Relaxed crystal structures

HfCu2As2 (P-3m1), relaxed in r2SCAN:
{"group": "P-3m1", "cell": {"a": 3.92, "c": 6.333}, "sites": [["Hf", "1a", 0, 0, 0], ["Cu", "2d", "1/3", "2/3", 0.6331], ["As", "2d", "1/3", "2/3", 0.2435]]}

TiCu2As2 (P-3m1), relaxed in r2SCAN:
{"group": "P-3m1", "cell": {"a": 3.832, "c": 6.254}, "sites": [["Ti", "1a", 0, 0, 0], ["Cu", "2d", "1/3", "2/3", 0.6255], ["As", "2d", "1/3", "2/3", 0.2324]]}

ThCu2As2 (P-3m1), relaxed in r2SCAN:
{"group": "P-3m1", "cell": {"a": 4.147, "c": 6.635}, "sites": [["Th", "1a", 0, 0, 0], ["Cu", "2d", "1/3", "2/3", 0.645], ["As", "2d", "1/3", "2/3", 0.2675]]}

ZrCuAuP2 (P3m1), relaxed in r2SCAN:
{"group": "P3m1", "cell": {"a": 3.896, "c": 6.47}, "sites": [["Zr", "1a", 0, 0, 0], ["Cu", "1b", "1/3", "2/3", 0.6793], ["Au", "1c", "2/3", "1/3", 0.3752], ["P", "1b", "1/3", "2/3", 0.2211], ["P", "1c", "2/3", "1/3", 0.7561]]}

ZrCu2P2 (Pnma), relaxed in r2SCAN:
{"group": "Pnma", "cell": {"a": 8.84, "b": 3.676, "c": 9.326}, "sites": [["Zr", "4c", 0.2488, 0.25, 0.197], ["Cu", "4c", 0.4421, 0.25, 0.4397], ["Cu", "4c", 0.4356, 0.25, 0.9203], ["P", "4c", 0.0224, 0.25, 0.8054], ["P", "4c", 0.1944, 0.25, 0.4941]]}

ZrCu2P2 (I4/mmm), relaxed in r2SCAN:
{"group": "I4/mmm", "cell": {"a": 3.527, "c": 11.604}, "sites": [["Zr", "2a", 0, 0, 0], ["Cu", "4d", 0, 0.5, 0.25], ["P", "4e", 0, 0, 0.3882]]}

ScCu2P2 (I4/mmm), relaxed in r2SCAN:
{"group": "I4/mmm", "cell": {"a": 3.649, "c": 10.755}, "sites": [["Sc", "2a", 0, 0, 0], ["Cu", "4d", 0, 0.5, 0.25], ["P", "4e", 0, 0, 0.3884]]}
